Relaxed point defects in ZrNiSi (F-43m)

Each is one defect in a periodic cell, named by the atoms that it adds and removes. Nearby atoms may have rearranged, and its site needn't be the most stable one. Unless it was free, the lattice is the bulk crystal's, which may come from another functional.

Ni in place of one Si atom (Ni17Si15Zr16, charge +3, atomic moments summing to 0.9 μB), relaxed in r2SCAN:
48
Lattice="-5.7935 5.7935 -5.7935 5.7935 5.7935 -5.7935 -5.7935 -5.7935 -5.7935" pbc="T T T"
Ni -4.35 4.339 -13.036
Ni -1.443 7.227 -13.024
Zr -11.553 0.023 -11.569
Zr -8.686 2.898 -11.631
Si -5.8 2.857 -11.595
Zr -2.898 2.895 -11.582
Si -0.01 2.933 -11.591
Si -2.933 5.787 -11.583
Zr -0.027 5.809 -11.613
Si -0.005 8.726 -11.581
Zr -2.888 8.686 -11.534
Ni -1.44 -1.44 -10.136
Ni -4.347 1.447 -10.144
Ni 1.444 1.445 -10.14
Ni -1.452 4.345 -10.145
Ni 1.437 7.245 -10.149
Zr -8.684 -0.05 -8.693
Si -5.798 -0.008 -8.735
Zr -2.897 0.008 -8.695
Si -0.008 -0.002 -8.66
Ni -8.661 2.89 -8.697
Zr -5.759 2.896 -8.692
Si -2.897 2.895 -8.695
Zr -0.054 2.895 -8.691
Zr -2.898 5.784 -8.695
Si -0.011 5.799 -8.731
Si -2.891 8.688 -8.691
Zr -0.003 8.691 -8.692
Ni 1.457 4.337 -7.252
Ni -1.444 7.234 -7.25
Ni -7.236 -4.34 -7.238
Ni -4.349 -1.446 -7.249
Ni -1.454 1.447 -7.246
Ni -4.344 4.343 -7.248
Si -2.933 0.007 -5.804
Zr -0.024 -0.019 -5.784
Zr -2.898 2.895 -5.807
Si -0.01 2.861 -5.79
Si -2.858 5.791 -5.799
Zr 0.038 5.763 -5.828
Si 2.935 5.794 -5.797
Ni -1.435 -1.431 -4.365
Ni -1.441 4.336 -4.359
Ni 1.437 1.441 -4.344
Zr -2.889 0.05 -2.905
Si -0.006 0.007 -2.866
Si -2.891 2.895 -2.902
Zr -0.002 2.895 -2.897

Ni in place of one Si atom (Ni17Si15Zr16, charge +1, atomic moments summing to 2.2 μB), relaxed in r2SCAN:
48
Lattice="-5.7935 5.7935 -5.7935 5.7935 5.7935 -5.7935 -5.7935 -5.7935 -5.7935" pbc="T T T"
Ni -4.399 7.182 -15.983
Si -5.788 5.784 -14.493
Ni -7.254 1.459 -13.035
Ni -4.343 4.341 -13.044
Zr -5.814 0.02 -11.572
Si -2.905 0.008 -11.58
Zr -8.693 2.881 -11.561
Si -5.781 2.889 -11.59
Zr -2.89 2.896 -11.588
Si -2.901 5.793 -11.593
Zr -0.004 5.786 -11.584
Ni -7.185 4.386 -10.172
Ni -4.337 1.454 -10.135
Ni -1.442 4.34 -10.141
Ni -1.46 10.124 -10.15
Zr -8.696 0.003 -8.709
Si -5.781 -0.003 -8.7
Zr -2.891 0 -8.694
Zr -5.754 2.895 -8.694
Si -2.885 2.897 -8.692
Zr 0.014 2.896 -8.692
Ni 2.848 2.9 -8.696
Si -5.783 5.793 -8.688
Zr -2.892 5.79 -8.696
Si 0.004 5.799 -8.692
Zr 2.887 5.79 -8.679
Zr -0.002 8.689 -8.693
Si 2.893 8.691 -8.693
Ni -1.443 1.449 -7.251
Ni -4.337 4.335 -7.256
Ni -4.338 -1.457 -7.24
Ni -7.188 1.409 -7.217
Ni 1.395 4.403 -7.197
Si -5.787 -2.902 -5.803
Si -2.901 -0.003 -5.795
Zr -0.002 0.007 -5.808
Si -5.783 2.901 -5.795
Zr -2.891 2.895 -5.802
Si 0.004 2.899 -5.789
Zr 2.887 2.91 -5.819
Si -2.905 5.781 -5.807
Ni 1.453 1.452 -4.354
Ni -4.345 1.451 -4.347
Ni -1.453 4.341 -4.343
Zr 0.007 2.895 -2.9
Si 2.893 2.896 -2.9
Ni -1.455 1.448 -1.462
Zr -0.023 -0.024 -0.026

Ni in place of one Si atom (Ni17Si15Zr16, charge -3, atomic moments summing to 0.8 μB), relaxed in r2SCAN:
48
Lattice="-5.7935 5.7935 -5.7935 5.7935 5.7935 -5.7935 -5.7935 -5.7935 -5.7935" pbc="T T T"
Si -8.695 2.89 -14.476
Si -2.901 2.889 -14.473
Ni -4.324 4.354 -13.058
Ni -7.27 1.461 -13.021
Si -2.959 -0.003 -11.573
Si -0.012 2.844 -11.582
Si -5.791 2.935 -11.582
Zr -2.905 2.887 -11.587
Zr -5.741 5.842 -11.638
Si -2.86 5.787 -11.578
Si 0 8.637 -11.574
Zr -5.868 0.053 -11.518
Zr -8.686 2.874 -11.465
Zr 0.053 5.728 -11.521
Ni 1.328 1.359 -10.218
Ni -7.138 4.427 -10.226
Ni -7.271 -1.446 -10.11
Ni -4.356 1.459 -10.113
Ni -1.46 4.326 -10.121
Ni 1.466 7.216 -10.103
Zr -2.904 -0.014 -8.683
Si -0.008 -0.009 -8.727
Zr -8.681 0.116 -8.699
Zr -5.887 2.885 -8.685
Si -2.907 2.89 -8.679
Zr 0.037 2.891 -8.684
Ni 2.859 2.883 -8.687
Zr 2.897 5.658 -8.668
Si -5.795 5.786 -8.728
Zr -2.907 5.79 -8.681
Zr -0.004 8.682 -8.682
Si -5.794 -0.009 -8.635
Si -0.009 5.784 -8.635
Ni -4.359 4.314 -7.256
Ni 4.311 7.218 -7.261
Ni -4.329 -1.484 -7.223
Ni -1.459 1.453 -7.247
Ni -7.136 1.35 -7.139
Ni 1.324 4.422 -7.143
Zr 2.901 2.905 -5.898
Si -2.86 -0.008 -5.785
Zr -2.906 2.889 -5.78
Si -0.009 2.933 -5.784
Zr 5.722 5.729 -5.845
Si -2.96 5.781 -5.79
Ni 1.464 1.466 -4.354
Ni 4.317 4.316 -4.35
Zr -0.008 2.887 -2.89

Si in place of one Zr atom (Ni16Si17Zr15, charge +2, atomic moments summing to 1.3 μB), loosely relaxed in r2SCAN:
48
Lattice="-5.7935 5.7935 -5.7935 5.7935 5.7935 -5.7935 -5.7935 -5.7935 -5.7935" pbc="T T T"
Si -5.727 5.83 -17.306
Ni -4.334 4.326 -13.06
Si -5.794 2.89 -11.59
Zr -2.891 2.883 -11.609
Si -0.006 2.864 -11.589
Zr -5.788 5.79 -11.602
Si -2.894 5.784 -11.586
Zr -2.899 8.684 -11.596
Ni -1.333 10.251 -10.269
Ni -10.215 1.368 -10.217
Ni -4.334 1.444 -10.143
Ni -7.244 4.338 -10.139
Ni -1.464 4.324 -10.128
Ni -4.34 7.245 -10.133
Zr -8.687 0.013 -8.687
Si -5.795 -0.006 -8.693
Zr -2.896 -0.022 -8.7
Si -0.006 -0.004 -8.733
Si -8.681 2.895 -8.693
Zr -5.792 2.891 -8.693
Si -2.878 2.874 -8.713
Zr 0.022 2.902 -8.685
Zr -2.91 5.779 -8.685
Si -0.01 5.792 -8.688
Si -2.912 8.672 -8.693
Zr -0.022 8.689 -8.697
Ni -4.339 -1.468 -7.256
Ni -1.463 1.458 -7.267
Ni -1.466 7.239 -7.251
Ni -7.243 1.449 -7.247
Ni 1.452 4.346 -7.241
Ni -4.479 4.467 -7.118
Zr -2.895 -2.893 -5.782
Zr -5.788 -0.011 -5.792
Si -2.891 0 -5.8
Si -5.8 2.899 -5.802
Zr -2.908 2.9 -5.813
Si -0.009 2.894 -5.792
Si -2.943 5.791 -5.798
Zr -0.008 5.787 -5.795
Si 2.919 5.786 -5.8
Ni -4.336 1.457 -4.34
Ni -1.467 4.331 -4.343
Zr -2.897 -0.011 -2.897
Si -0.009 -0.009 -2.897
Si -2.916 2.901 -2.92
Zr -0.018 2.885 -2.889
Ni -1.319 1.304 -1.321

One interstitial Ni atom (Ni37Si36Zr36, charge +2, atomic moments summing to 1.9 μB), relaxed in r2SCAN:
109
Lattice="0 -5.7935 11.587 11.587 0 5.7935 -5.7935 11.587 0" pbc="T T T"
Ni 1.444 1.448 1.447
Ni -1.451 4.344 1.447
Si 0.006 -0.006 2.871
Zr 2.91 -0.004 2.882
Zr 0.001 2.896 2.897
Si 2.89 2.894 2.895
Zr -2.895 5.803 2.89
Si -0.006 5.79 2.896
Zr 2.888 5.793 2.897
Si -2.887 8.682 2.883
Zr 0.002 8.687 2.905
Si 0.004 11.581 2.901
Ni 1.485 -1.481 4.308
Ni 1.446 4.346 4.343
Ni 4.344 7.24 4.34
Ni 1.451 10.137 4.348
Ni -1.449 1.449 4.396
Ni 4.337 1.441 4.351
Ni -1.445 7.235 4.351
Zr 0.082 -0.078 5.713
Si 2.918 -0.006 5.786
Zr 5.803 -0.002 5.797
Si 8.693 -0.005 5.794
Si 0 2.9 5.79
Zr 2.892 2.895 5.792
Si 5.779 2.885 5.801
Zr 8.691 2.883 5.796
Si -2.903 5.812 5.788
Zr 0.004 5.791 5.795
Si 2.889 5.792 5.794
Zr 5.778 5.79 5.802
Si 8.68 5.785 5.81
Zr -2.882 8.688 5.794
Si 0.003 8.689 5.797
Zr 2.899 8.689 5.796
Si 5.793 8.689 5.786
Ni 4.343 -1.439 7.244
Ni -1.446 1.449 7.246
Ni 1.395 1.45 7.244
Ni -1.449 4.295 7.243
Ni 4.329 4.342 7.245
Ni -4.342 7.246 7.24
Ni 1.443 7.244 7.245
Ni 7.246 7.24 7.227
Ni 4.348 10.145 7.241
Ni 7.247 1.446 7.251
Zr 0.006 -2.894 8.691
Si 2.898 -2.895 8.689
Zr 5.794 -2.886 8.692
Si 0.003 -0.003 8.694
Zr 2.896 0.001 8.694
Si 5.792 0.004 8.692
Zr 8.692 -0.004 8.694
Si -2.901 2.9 8.69
Si 2.912 2.906 8.699
Zr 5.787 2.895 8.681
Si 8.684 2.901 8.67
Zr -2.895 5.795 8.691
Si 0.004 5.819 8.697
Zr 2.906 5.811 8.694
Si 5.785 5.8 8.683
Si 2.896 8.696 8.691
Zr 5.798 8.682 8.674
Zr 0.081 2.98 8.773
Ni 1.451 -1.448 10.141
Ni 7.24 -1.445 10.14
Ni -1.449 1.448 10.084
Ni 4.343 1.452 10.141
Ni -4.344 4.348 10.136
Ni 7.208 4.38 10.105
Ni -1.447 7.245 10.135
Ni 4.348 7.259 10.144
Ni 1.484 4.385 10.176
Zr 8.612 2.974 11.509
Si -0.002 -2.898 11.586
Zr 2.899 -2.897 11.588
Si 5.792 -2.892 11.589
Zr 8.692 -2.889 11.591
Zr 0.001 -0.004 11.585
Si 2.894 0.001 11.588
Zr 5.794 -0.002 11.587
Si 8.685 -0.002 11.583
Zr -2.894 2.898 11.581
Si 0.004 2.903 11.608
Zr 2.9 2.897 11.602
Si 5.771 2.902 11.581
Zr -5.791 5.794 11.577
Si -2.895 5.793 11.581
Zr 0.005 5.809 11.599
Si 2.904 5.806 11.598
Zr 5.786 5.801 11.589
Si 5.801 8.674 11.578
Ni 7.249 -4.336 13.044
Ni 4.344 -1.443 13.037
Ni 10.142 -1.393 13.036
Ni 1.44 1.448 13.033
Ni 7.292 1.448 13.034
Ni -1.44 4.34 13.027
Ni 4.354 4.342 13.04
Zr 5.78 -2.909 14.487
Si 8.683 -2.919 14.489
Si 5.766 -0.009 14.489
Si 2.896 2.893 14.488
Zr 5.798 2.894 14.486
Zr 2.902 5.785 14.486
Si 5.795 5.793 14.479
Zr 8.609 -0.081 14.562
Ni 10.141 -4.341 15.925
Ni 7.204 -1.484 15.966

One interstitial Ni atom (Ni37Si36Zr36, charge +4), relaxed in r2SCAN:
109
Lattice="0 -5.7935 11.587 11.587 0 5.7935 -5.7935 11.587 0" pbc="T T T"
Ni 1.443 1.446 1.448
Ni -1.454 4.344 1.446
Si 0.016 -0.014 2.868
Zr 2.914 -0.005 2.878
Zr 0.001 2.895 2.89
Si 2.89 2.896 2.896
Zr -2.896 5.805 2.889
Si -0.008 5.79 2.899
Zr 2.882 5.795 2.897
Si -2.885 8.682 2.884
Zr 0 8.684 2.911
Si 0.007 11.579 2.904
Ni 1.487 -1.482 4.307
Ni 1.44 4.341 4.348
Ni 4.343 7.237 4.34
Ni -1.449 1.449 4.427
Ni 4.335 1.439 4.354
Ni -1.447 7.231 4.356
Ni 1.452 10.136 4.351
Zr 0.091 -0.087 5.704
Si 2.921 -0.01 5.78
Zr 5.808 -0.001 5.799
Si 8.694 -0.006 5.795
Si 0.013 2.915 5.776
Zr 2.898 2.895 5.79
Si 5.781 2.886 5.803
Zr 8.691 2.878 5.796
Si -2.908 5.813 5.781
Zr 0.007 5.797 5.797
Si 2.888 5.791 5.796
Zr 5.772 5.789 5.805
Si 8.674 5.777 5.809
Si -5.777 8.673 5.777
Zr -2.877 8.689 5.794
Si 0.005 8.693 5.799
Zr 2.9 8.687 5.8
Si 5.793 8.691 5.786
Ni 4.341 -1.435 7.245
Ni 1.366 1.45 7.244
Ni -1.44 1.45 7.247
Ni -1.447 4.261 7.243
Ni 4.325 4.339 7.249
Ni -4.341 7.246 7.237
Ni 1.439 7.244 7.249
Ni 7.247 7.238 7.225
Ni 4.35 10.148 7.243
Ni 7.252 1.447 7.254
Zr 0.008 -2.901 8.691
Si 2.899 -2.893 8.691
Zr 5.793 -2.882 8.692
Si 0.017 -0.014 8.71
Zr 2.902 0.001 8.697
Si 5.794 0.006 8.694
Zr 8.692 -0.007 8.691
Si -2.914 2.915 8.703
Si 2.915 2.916 8.707
Zr 5.787 2.894 8.678
Si 8.68 2.909 8.668
Zr -2.895 5.799 8.691
Si 0.01 5.823 8.705
Zr 2.908 5.817 8.697
Si 5.785 5.8 8.685
Si 2.896 8.698 8.693
Zr 5.796 8.678 8.671
Zr 0.091 2.991 8.785
Ni 1.446 -1.444 10.139
Ni 7.244 -1.441 10.146
Ni -1.452 1.449 10.052
Ni 4.342 1.456 10.143
Ni -4.342 4.346 10.131
Ni 7.208 4.379 10.106
Ni -1.446 7.244 10.133
Ni 4.351 7.261 10.148
Ni 1.485 4.386 10.181
Zr 8.6 2.976 11.502
Si -0.001 -2.898 11.585
Zr 2.901 -2.899 11.589
Si 5.792 -2.89 11.59
Zr 8.693 -2.892 11.593
Zr -0.001 -0.005 11.592
Si 2.892 0 11.59
Zr 5.788 -0.004 11.586
Si 8.676 -0.013 11.572
Zr -2.898 2.898 11.585
Si 0.009 2.912 11.614
Zr 2.898 2.895 11.608
Si 5.766 2.91 11.576
Zr -5.792 5.796 11.574
Si -2.894 5.793 11.581
Zr 0.006 5.813 11.604
Si 2.904 5.807 11.601
Zr 5.783 5.8 11.592
Ni 7.252 -4.335 13.047
Ni 4.344 -1.441 13.039
Ni 10.146 -1.362 13.04
Ni 1.435 1.448 13.034
Ni 7.312 1.446 13.035
Ni -1.438 4.336 13.024
Ni 4.355 4.338 13.039
Zr 5.777 -2.915 14.487
Si 8.676 -2.92 14.497
Si 5.761 -0.017 14.498
Si 2.893 2.893 14.491
Zr 5.79 2.892 14.488
Zr 2.903 5.78 14.488
Si 5.795 5.792 14.48
Zr 8.597 -0.087 14.568
Ni 10.141 -4.339 15.921
Ni 7.204 -1.485 15.967

One interstitial Ni atom (Ni37Si36Zr36, charge +3, atomic moments summing to 1.2 μB), relaxed in r2SCAN:
109
Lattice="0 -5.7935 11.587 11.587 0 5.7935 -5.7935 11.587 0" pbc="T T T"
Ni 1.445 1.448 1.447
Ni -1.451 4.343 1.447
Si 0.009 -0.005 2.87
Zr 2.91 -0.006 2.881
Zr 0 2.893 2.898
Si 2.89 2.897 2.896
Zr -2.894 5.801 2.89
Si -0.006 5.792 2.897
Zr 2.886 5.792 2.898
Si -2.884 8.683 2.883
Zr 0.003 8.684 2.907
Si 0.004 11.583 2.902
Ni 1.488 -1.484 4.307
Ni 1.445 4.344 4.345
Ni 4.344 7.239 4.341
Ni 1.451 10.136 4.35
Ni -1.448 1.449 4.4
Ni 4.336 1.44 4.352
Ni -1.444 7.234 4.352
Zr 0.083 -0.083 5.713
Si 2.918 -0.005 5.785
Zr 5.804 -0.003 5.798
Si 8.693 -0.002 5.795
Si 0 2.904 5.792
Zr 2.891 2.892 5.793
Si 5.779 2.887 5.803
Zr 8.69 2.881 5.796
Si -2.903 5.815 5.787
Zr 0.004 5.79 5.798
Si 2.889 5.794 5.796
Zr 5.777 5.787 5.802
Si 8.68 5.785 5.81
Si -5.783 8.674 5.783
Zr -2.88 8.686 5.794
Si 0.004 8.692 5.798
Zr 2.9 8.687 5.797
Si 5.794 8.691 5.787
Ni 4.343 -1.439 7.246
Ni -1.445 1.446 7.244
Ni 1.39 1.449 7.244
Ni -1.448 4.292 7.243
Ni 4.329 4.341 7.246
Ni -4.342 7.244 7.24
Ni 1.443 7.245 7.247
Ni 7.246 7.238 7.227
Ni 4.349 10.145 7.241
Ni 7.248 1.446 7.251
Zr 0.005 -2.899 8.69
Si 2.898 -2.892 8.688
Zr 5.795 -2.885 8.693
Si 0.002 0.002 8.693
Zr 2.897 0.001 8.693
Si 5.792 0.009 8.693
Zr 8.695 -0.004 8.693
Si -2.899 2.903 8.689
Si 2.913 2.909 8.7
Zr 5.788 2.894 8.681
Si 8.684 2.905 8.669
Zr -2.894 5.793 8.69
Si 0.004 5.823 8.698
Zr 2.906 5.81 8.694
Si 5.785 5.803 8.683
Si 2.899 8.7 8.693
Zr 5.798 8.679 8.674
Zr 0.082 2.979 8.775
Ni 1.449 -1.448 10.141
Ni 7.242 -1.444 10.143
Ni -1.45 1.447 10.081
Ni 4.342 1.452 10.142
Ni -4.343 4.347 10.135
Ni 7.207 4.381 10.104
Ni -1.447 7.245 10.135
Ni 4.349 7.257 10.145
Ni 1.484 4.385 10.178
Zr 8.61 2.975 11.508
Si -0.003 -2.895 11.585
Zr 2.898 -2.898 11.587
Si 5.792 -2.888 11.592
Zr 8.693 -2.894 11.592
Zr -0.002 -0.004 11.587
Si 2.894 0.005 11.589
Zr 5.792 -0.001 11.589
Si 8.688 0.004 11.586
Zr -2.894 2.894 11.58
Si 0.005 2.906 11.61
Zr 2.899 2.895 11.603
Si 5.771 2.906 11.58
Zr -5.791 5.792 11.577
Si -2.893 5.796 11.581
Zr 0.004 5.808 11.6
Si 2.904 5.809 11.599
Zr 5.785 5.798 11.59
Ni 7.249 -4.337 13.045
Ni 4.343 -1.443 13.037
Ni 10.142 -1.393 13.037
Ni 1.44 1.447 13.034
Ni 7.295 1.448 13.035
Ni -1.439 4.339 13.027
Ni 4.353 4.34 13.04
Zr 5.779 -2.913 14.487
Si 8.681 -2.918 14.491
Si 5.766 -0.008 14.492
Si 2.896 2.895 14.488
Zr 5.798 2.891 14.486
Zr 2.902 5.782 14.487
Si 5.796 5.794 14.48
Zr 8.608 -0.085 14.562
Ni 10.141 -4.343 15.925
Ni 7.202 -1.486 15.967

One interstitial Zr atom (Ni36Si36Zr37, charge +4), relaxed in r2SCAN:
109
Lattice="0 -5.7935 11.587 11.587 0 5.7935 -5.7935 11.587 0" pbc="T T T"
Ni 1.447 1.445 1.434
Ni -1.456 4.342 1.447
Si 0.008 -0.004 2.837
Zr 2.918 -0.001 2.872
Zr -0.004 2.884 2.86
Si 2.884 2.891 2.897
Zr -2.896 5.809 2.896
Si -0.014 5.789 2.913
Zr 2.868 5.784 2.908
Si -2.882 8.681 2.893
Zr 0.002 8.691 2.918
Si 0.005 11.58 2.904
Ni 1.498 -1.488 4.296
Ni 4.341 1.44 4.35
Ni 4.333 7.231 4.345
Ni -1.446 1.451 4.372
Ni 1.435 4.337 4.355
Ni -1.445 7.243 4.354
Ni 1.453 10.136 4.351
Zr 0.14 -0.133 5.658
Si 0.06 2.971 5.727
Si 2.952 0.002 5.79
Zr 5.816 -0.001 5.795
Si 8.699 -0.01 5.78
Zr 2.924 2.885 5.804
Si 5.79 2.881 5.803
Zr 8.693 2.874 5.789
Si -2.898 5.844 5.795
Zr 0 5.833 5.811
Si 2.884 5.791 5.801
Zr 5.769 5.79 5.809
Si 8.681 5.786 5.839
Zr -2.872 8.697 5.797
Si 0.009 8.705 5.805
Zr 2.902 8.687 5.797
Si 5.795 8.684 5.781
Ni 4.356 -1.434 7.249
Zr -1.446 1.446 7.24
Ni 7.252 1.447 7.245
Ni 1.416 1.451 7.245
Ni -1.447 4.325 7.246
Ni 4.333 4.344 7.247
Ni -4.34 7.248 7.235
Ni 7.245 7.238 7.231
Ni 4.356 10.14 7.231
Ni 1.45 7.258 7.254
Si 8.691 2.896 8.642
Zr -0.003 -2.932 8.679
Si 2.9 -2.878 8.687
Zr 5.807 -2.868 8.704
Zr 2.931 0.014 8.686
Si 5.81 0.012 8.696
Zr 8.711 0.003 8.657
Si 2.939 2.904 8.697
Zr 5.792 2.897 8.676
Zr -2.884 5.833 8.686
Zr 2.911 5.82 8.695
Si 5.784 5.802 8.68
Si 0.001 5.858 8.697
Si 2.905 8.701 8.692
Zr 5.8 8.676 8.666
Si 0.062 -0.069 8.758
Si -2.965 2.966 8.751
Zr 0.128 3.037 8.825
Ni 1.441 -1.439 10.134
Ni 7.249 -1.433 10.15
Ni -1.451 1.446 10.107
Ni 4.342 1.457 10.145
Ni -4.336 4.339 10.126
Ni 7.2 4.389 10.097
Ni -1.445 7.262 10.139
Ni 4.353 7.255 10.14
Ni 1.488 4.398 10.186
Si 8.623 -0.068 11.523
Zr 8.561 3.032 11.459
Si -0.006 -2.9 11.57
Zr 2.89 -2.89 11.582
Si 5.79 -2.887 11.595
Zr 8.696 -2.929 11.596
Zr -0.012 0.005 11.622
Si 2.876 0.004 11.59
Zr 5.755 0.006 11.602
Zr -2.884 2.888 11.613
Si -0.005 2.9 11.642
Zr 2.89 2.897 11.611
Si 5.743 2.895 11.586
Zr -5.783 5.784 11.559
Si -2.892 5.794 11.575
Zr 0.001 5.819 11.606
Si 2.903 5.798 11.603
Zr 5.779 5.797 11.587
Si 5.799 8.646 11.58
Ni 7.242 -4.341 13.049
Ni 4.328 -1.446 13.04
Ni 10.141 -1.421 13.035
Ni 1.435 1.446 13.045
Ni 7.269 1.447 13.035
Ni -1.44 4.343 13.031
Ni 4.347 4.337 13.038
Si 8.685 -2.952 14.482
Zr 5.769 -2.916 14.487
Si 5.732 -0.01 14.489
Si 2.881 2.886 14.493
Zr 5.759 2.879 14.481
Zr 2.897 5.773 14.485
Si 5.797 5.776 14.471
Zr 8.555 -0.138 14.617
Ni 10.143 -4.353 15.92
Ni 7.192 -1.495 15.976

Ni in place of one Si atom (Ni37Si35Zr36, charge -4), relaxed in r2SCAN:
108
Lattice="0 -5.7935 11.587 11.587 0 5.7935 -5.7935 11.587 0" pbc="T T T"
Ni 1.346 1.349 1.34
Ni -1.432 4.352 1.443
Si 0.016 0.008 2.861
Si 5.792 0 2.918
Zr 2.905 0.138 2.891
Zr 0.135 2.907 2.887
Ni 2.906 2.904 2.891
Zr 2.903 5.661 2.886
Zr -2.879 5.81 2.886
Si 0.005 5.801 2.917
Si -2.896 8.74 2.894
Zr 0.004 8.69 2.89
Ni 1.46 -1.43 4.334
Ni -1.418 1.463 4.335
Ni 4.347 7.224 4.325
Ni -1.468 7.274 4.349
Ni 1.469 10.114 4.339
Ni 4.454 1.35 4.443
Ni 1.35 4.447 4.443
Zr 2.909 2.901 5.662
Si 0.003 -2.88 5.786
Zr 0.038 0.029 5.772
Si 2.934 0.01 5.79
Zr 5.847 -0.041 5.833
Si 8.699 -0.012 5.781
Zr -2.864 2.915 5.778
Si 0.014 2.931 5.789
Si 5.805 2.872 5.782
Zr 8.705 2.902 5.783
Si -2.91 5.813 5.796
Zr -0.038 5.84 5.835
Si 2.876 5.788 5.786
Zr 5.783 5.768 5.763
Zr -2.9 8.715 5.806
Si 0.001 8.693 5.802
Zr 2.905 8.664 5.782
Si 5.794 8.662 5.775
Ni 1.466 1.463 7.232
Ni 4.351 4.347 7.226
Ni 7.241 7.238 7.225
Ni -4.353 7.25 7.24
Ni 4.342 10.113 7.23
Ni 4.354 -1.456 7.266
Ni 7.282 1.454 7.25
Ni -1.46 4.36 7.265
Ni 1.45 7.26 7.267
Si 2.907 2.904 8.639
Zr -0.002 -2.886 8.694
Si 2.893 -2.892 8.738
Zr 5.799 -2.891 8.717
Si 0.011 0.007 8.684
Zr 2.905 0.009 8.688
Si 5.816 0.01 8.685
Zr 8.731 0.008 8.684
Si -2.888 2.899 8.683
Zr 0.013 2.901 8.683
Zr 5.823 2.911 8.666
Si 8.749 2.908 8.681
Zr -2.901 5.809 8.706
Si -0.004 5.804 8.715
Zr 2.903 5.792 8.681
Si 5.799 5.801 8.671
Si 2.904 8.69 8.685
Zr 5.808 8.698 8.684
Ni 1.458 -1.446 10.144
Ni 7.28 -1.436 10.121
Ni -1.433 1.447 10.139
Ni 4.363 1.479 10.108
Ni -4.343 4.321 10.113
Ni 1.445 4.358 10.142
Ni 7.254 4.367 10.13
Ni 4.352 7.247 10.132
Ni -1.453 7.252 10.16
Zr 5.852 0.052 11.538
Si 0.005 -2.919 11.581
Si 5.799 -2.867 11.59
Zr 8.695 -2.89 11.588
Si -2.889 -0.001 11.578
Zr 0.028 -0.013 11.599
Si 2.931 0.005 11.577
Si 8.729 0.016 11.577
Zr -2.888 2.899 11.584
Si 0.003 2.899 11.585
Zr 2.902 2.891 11.57
Si 5.809 2.92 11.566
Si -2.919 5.796 11.587
Zr -0.013 5.814 11.609
Si 2.89 5.798 11.577
Zr 5.795 5.805 11.574
Zr 2.901 -2.889 11.716
Ni 4.457 -1.341 12.927
Ni 7.239 -4.337 13.034
Ni 10.157 -1.431 13.021
Ni 1.461 1.443 13.03
Ni 7.279 1.476 13.021
Ni 4.351 4.347 13.013
Ni -1.451 4.358 13.036
Si 5.801 -0.004 14.447
Zr 5.677 -2.893 14.48
Si 8.652 -2.897 14.472
Zr 8.699 0.002 14.477
Si 2.901 2.846 14.468
Zr 5.792 2.882 14.465
Zr 2.887 5.779 14.468
Si 5.786 5.79 14.456
Ni 10.123 -4.348 15.901
Ni 7.245 -1.448 15.918
Zr 5.758 5.745 17.325
